Relaxed surfaces of Nb2B3 (Cmcm)

Miller indices refer to the conventional cell with roughly a = 3.3 Å, b = 19.6 Å, c = 3.1 Å. A slab's termination, or an adsorbate's site, needn't be the most stable one. Unless it was free, the lattice is the bulk crystal's, which may come from another functional.

A (010) slab (6 B and 4 Nb atoms), relaxed in r2SCAN:
10
Lattice="3.1279 0 0 0 3.3084 0 0 0 22.6723" pbc="T T F"
Nb 2.346 0 7.433
B 0.782 1.654 8.128
B 2.346 1.654 9.044
Nb 0.782 0 9.991
B 2.346 1.654 10.892
B 0.782 1.654 11.78
Nb 2.346 0 12.682
B 0.782 1.654 13.628
B 2.346 1.654 14.544
Nb 0.782 0 15.239

A (010) slab with H added as an adsorbate (24 B, 1 H and 16 Nb atoms), relaxed in r2SCAN with the first 24 atoms held:
41
Lattice="0 6.6168 0 -6.2557 -3.3084 0 0 0 22.6723" pbc="T T F"
Nb -3.91 0 6.183
Nb -0.782 0 6.183
Nb -3.91 3.308 6.183
Nb -0.782 3.308 6.183
B -5.474 -1.654 6.878
B -5.474 1.654 6.878
B -2.346 1.654 6.878
B -2.346 4.963 6.878
B -3.91 -1.654 7.794
B -3.91 1.654 7.794
B -0.782 1.654 7.794
B -0.782 4.963 7.794
Nb -5.474 0 8.741
Nb -2.346 0 8.741
Nb -5.474 3.308 8.741
Nb -2.346 3.308 8.741
B -3.91 -1.654 9.642
B -3.91 1.654 9.642
B -0.782 1.654 9.642
B -0.782 4.963 9.642
B -5.474 -1.654 10.53
B -5.474 1.654 10.53
B -2.346 1.654 10.53
B -2.346 4.963 10.53
Nb -3.91 0 11.426
Nb -0.786 0 11.434
Nb -3.91 3.308 11.417
Nb -0.777 3.308 11.434
B -5.482 -1.662 12.376
B -5.482 1.662 12.376
B -2.337 1.662 12.376
B -2.337 4.955 12.376
B -3.91 -1.615 13.245
B -3.91 1.615 13.244
B -0.782 1.654 13.318
B -0.782 4.963 13.318
Nb -5.469 0 13.972
Nb -2.351 0 13.972
Nb -5.376 3.309 14.03
Nb -2.444 3.308 14.029
H -3.91 3.309 15.35

A (010) slab with H added as an adsorbate (24 B, 1 H and 16 Nb atoms), relaxed in r2SCAN with the first 24 atoms held:
41
Lattice="0 6.6168 0 -6.2557 -3.3084 0 0 0 22.6723" pbc="T T F"
Nb -3.91 0 6.183
Nb -0.782 0 6.183
Nb -3.91 3.308 6.183
Nb -0.782 3.308 6.183
B -5.474 -1.654 6.878
B -5.474 1.654 6.878
B -2.346 1.654 6.878
B -2.346 4.963 6.878
B -3.91 -1.654 7.794
B -3.91 1.654 7.794
B -0.782 1.654 7.794
B -0.782 4.963 7.794
Nb -5.474 0 8.741
Nb -2.346 0 8.741
Nb -5.474 3.308 8.741
Nb -2.346 3.308 8.741
B -3.91 -1.654 9.642
B -3.91 1.654 9.642
B -0.782 1.654 9.642
B -0.782 4.963 9.642
B -5.474 -1.654 10.53
B -5.474 1.654 10.53
B -2.346 1.654 10.53
B -2.346 4.963 10.53
Nb -3.915 0 11.432
Nb -0.783 0 11.427
Nb -3.908 3.308 11.427
Nb -0.777 3.308 11.432
B -5.474 -1.651 12.382
B -5.474 1.651 12.382
B -2.346 1.654 12.366
B -2.346 4.963 12.366
B -3.915 -1.654 13.286
B -3.915 1.654 13.286
B -0.777 1.655 13.286
B -0.777 4.962 13.286
Nb -5.474 0 14.002
Nb -2.338 0 13.963
Nb -2.354 3.308 13.963
Nb -5.474 3.308 14.067
H -5.474 3.308 15.919

A (010) slab (24 B and 16 Nb atoms), relaxed in HSE06+D4 with the first 24 atoms held:
40
Lattice="0 6.6168 0 -6.2557 -3.3084 0 0 0 22.6723" pbc="T T F"
Nb -3.91 0 6.183
Nb -0.782 0 6.183
Nb -3.91 3.308 6.183
Nb -0.782 3.308 6.183
B -5.474 -1.654 6.878
B -5.474 1.654 6.878
B -2.346 1.654 6.878
B -2.346 4.963 6.878
B -3.91 -1.654 7.794
B -3.91 1.654 7.794
B -0.782 1.654 7.794
B -0.782 4.963 7.794
Nb -5.474 0 8.741
Nb -2.346 0 8.741
Nb -5.474 3.308 8.741
Nb -2.346 3.308 8.741
B -3.91 -1.654 9.642
B -3.91 1.654 9.642
B -0.782 1.654 9.642
B -0.782 4.963 9.642
B -5.474 -1.654 10.53
B -5.474 1.654 10.53
B -2.346 1.654 10.53
B -2.346 4.963 10.53
Nb -3.91 0 11.407
Nb -0.782 0 11.407
Nb -3.91 3.308 11.407
Nb -0.782 3.308 11.407
B -5.474 -1.654 12.343
B -5.474 1.654 12.343
B -2.346 1.654 12.343
B -2.346 4.963 12.343
B -3.91 -1.654 13.256
B -3.91 1.654 13.256
B -0.782 1.654 13.256
B -0.782 4.963 13.256
Nb -5.474 0 13.928
Nb -2.346 0 13.928
Nb -5.474 3.308 13.928
Nb -2.346 3.308 13.928

A (010) slab with H added as an adsorbate (24 B, 1 H and 16 Nb atoms), relaxed in HSE06+D4 with the first 24 atoms held:
41
Lattice="0 6.6168 0 -6.2557 -3.3084 0 0 0 22.6723" pbc="T T F"
Nb -3.91 0 6.183
Nb -0.782 0 6.183
Nb -3.91 3.308 6.183
Nb -0.782 3.308 6.183
B -5.474 -1.654 6.878
B -5.474 1.654 6.878
B -2.346 1.654 6.878
B -2.346 4.963 6.878
B -3.91 -1.654 7.794
B -3.91 1.654 7.794
B -0.782 1.654 7.794
B -0.782 4.963 7.794
Nb -5.474 0 8.741
Nb -2.346 0 8.741
Nb -5.474 3.308 8.741
Nb -2.346 3.308 8.741
B -3.91 -1.654 9.642
B -3.91 1.654 9.642
B -0.782 1.654 9.642
B -0.782 4.963 9.642
B -5.474 -1.654 10.53
B -5.474 1.654 10.53
B -2.346 1.654 10.53
B -2.346 4.963 10.53
Nb -3.91 0 11.397
Nb -0.79 0 11.412
Nb -3.91 3.308 11.395
Nb -0.774 3.308 11.412
B -5.481 -1.665 12.343
B -5.481 1.665 12.342
B -2.338 1.665 12.342
B -2.338 4.952 12.343
B -3.91 -1.61 13.209
B -3.91 1.611 13.209
B -0.782 1.654 13.278
B -0.782 4.963 13.278
Nb -5.459 0 13.915
Nb -2.36 0 13.915
Nb -5.359 3.309 13.981
Nb -2.461 3.308 13.981
H -3.91 3.309 15.292
